Relaxed point defects in HfCa4N4 (P-1)

Each is one defect in a periodic cell, named by the atoms that it adds and removes. Nearby atoms may have rearranged, and its site needn't be the most stable one. Unless it was free, the lattice is the bulk crystal's, which may come from another functional.

One N vacancy (Ca32Hf8N31, net moment 1 μB), relaxed in r2SCAN:
71
Lattice="-9.9439 5.6916 0.2422 -6.8128 -3.0667 8.7877 17.5802 -3.1235 8.4174" pbc="T T T"
N -1.709 0.982 0.449
N -5.023 2.642 1.836
Ca -9.059 4.044 1.92
Hf -0.633 1.523 2.099
N 0.064 -0.028 3.301
N -1.694 2.731 3.413
Ca 2.291 1.33 3.483
N -7.775 2.684 3.521
Ca -3.807 1.379 3.608
Ca -5.738 4.115 3.835
Ca -11.796 4.117 3.92
Ca 7.234 -1.503 4.885
Ca 1.161 -1.488 4.958
Ca -0.748 1.255 5.226
N 3.227 -0.12 5.342
Ca -6.848 1.244 5.332
N -2.855 -0.062 5.395
N 1.461 2.635 5.445
N -4.648 2.644 5.555
N -10.704 2.675 5.602
Hf 2.162 1.082 6.647
Hf -3.938 1.091 6.746
Ca 10.634 -1.455 6.842
Hf -10.054 1.121 6.834
Ca -1.543 -1.393 6.91
N 6.554 -0.078 6.89
Ca 4.537 -1.424 6.962
N 0.46 -0.054 6.985
N -5.641 -0.048 7.093
N 3.261 1.608 8.294
Ca 13.572 -1.765 8.425
N -2.848 1.628 8.399
Ca 7.496 -1.721 8.529
N -8.976 1.675 8.482
Ca 1.382 -1.721 8.606
Ca -4.822 -1.739 8.694
Ca 5.572 1.219 8.734
Ca -0.56 1.225 8.817
Ca -6.673 1.24 8.912
N 9.794 -2.164 8.954
Ca -12.827 1.166 9.005
N 3.674 -2.153 9.066
N 6.464 -0.448 10.352
Ca 2.389 0.906 10.394
N 0.324 -0.469 10.452
N -5.748 -0.412 10.528
Ca -3.742 0.955 10.485
Hf 10.868 -1.628 10.611
Ca -9.82 0.93 10.566
Hf 4.768 -1.589 10.7
Hf -1.331 -1.586 10.849
N 11.575 -3.176 11.808
N 5.475 -3.139 11.902
N -0.602 -3.078 12.001
N 3.697 -0.389 12.012
Ca 7.684 -1.735 12.108
N -2.363 -0.388 12.108
Ca 1.589 -1.724 12.21
Ca -0.309 1.001 12.484
Ca -6.419 1.021 12.562
Ca 12.656 -4.615 13.508
Ca 6.519 -4.571 13.577
N 8.596 -3.214 13.94
Ca 4.62 -1.834 13.864
N 2.512 -3.2 14.023
Ca -1.479 -1.849 13.974
N 0.73 -0.444 14.155
Hf 1.439 -2.004 15.344
Ca 9.9 -4.507 15.544
N 5.835 -3.157 15.597
N 2.475 -1.486 17.014
